Computed properties of Ga4Sn3GeSe4 (Cm)

Ga4Sn3GeSe4 was derived from GaGeSe (R-3m; itself a constructed crystal) by replacing 75% of the Ge by Sn in an ordered pattern.

Method
Our DFT code relaxed the cell in rVV10, with our DFT code's soft PAW datasets, plane waves to 420 eV, Gaussian smearing of 0.1 eV. That geometry also served for the hybrid HSE06+D3(BJ) (our DFT code) and r2SCAN+D3(BJ) (VASP).

Computing times, on virtual CPUs of a shared AMD EPYC server
Method | k-points | One run
rVV10 (our DFT code) | 9×5×9 | 3.5 min on 2 CPUs
r2SCAN+D3(BJ) (VASP) | 9×5×9 | not given
HSE06+D3(BJ) (our DFT code) | 9×5×9 | 3.4 min on 16 CPUs
HISS (our DFT code) | 9×5×9 | 3.2 min on 16 CPUs
One run is the wall time to compute the 12-atom cell from scratch, at fixed geometry with those k-points, plus any analysis of its bands, orbitals and charges, which differs between methods.

HSE06+D3(BJ) tends to make a metal's bands too wide and its moments too large, so a GGA is often nearer to measurement. The density of states is a broadened average over interpolated bands, and can be 20% or more from the value at the Fermi level itself. The geometry comes from the rVV10 functional, which tends to make lattice constants too large, by up to about 3%.

Properties
Formation energy (eV/atom): rVV10 gives −0.247
Volume per atom (Å³): rVV10 gives 28.74
Density of states within 0.4 eV of E_F (states/eV per atom): rVV10 gives 0.22, HSE06+D3(BJ) gives 0.11, r2SCAN+D3(BJ) gives 0.17

It has no band gap in rVV10, and the states at the Fermi level are mainly Se p, Sn p and Ga s. It has none in HSE06+D3(BJ) or HISS either.

Stability
Its rVV10 energy of mixing from GaGeSe and GaSnSe in the R-3m structure is +6 meV/atom.

Structure
data_Ga4Sn3GeSe4
_symmetry_space_group_name_H-M 'Cm'
_symmetry_Int_Tables_number 8
_cell_length_a 23.261
_cell_length_b 4.134
_cell_length_c 7.21
_cell_angle_alpha 90
_cell_angle_beta 95.81
_cell_angle_gamma 90
loop_
_atom_site_label
_atom_site_fract_x
_atom_site_fract_y
_atom_site_fract_z
Ga1 0.3891 0 0.1262
Ga2 0.8916 0 0.6344
Ga3 0.6153 0 0.8706
Ga4 0.1069 0 0.3684
Sn1 0.2728 0 0.08
Sn2 0.7761 0 0.6049
Ge1 0.724 0 0.9082
Sn3 0.2212 0 0.4069
Se1 0.0687 0 0.6947
Se2 0.5658 0 0.1821
Se3 0.9323 0 0.3108
Se4 0.4363 0 0.8128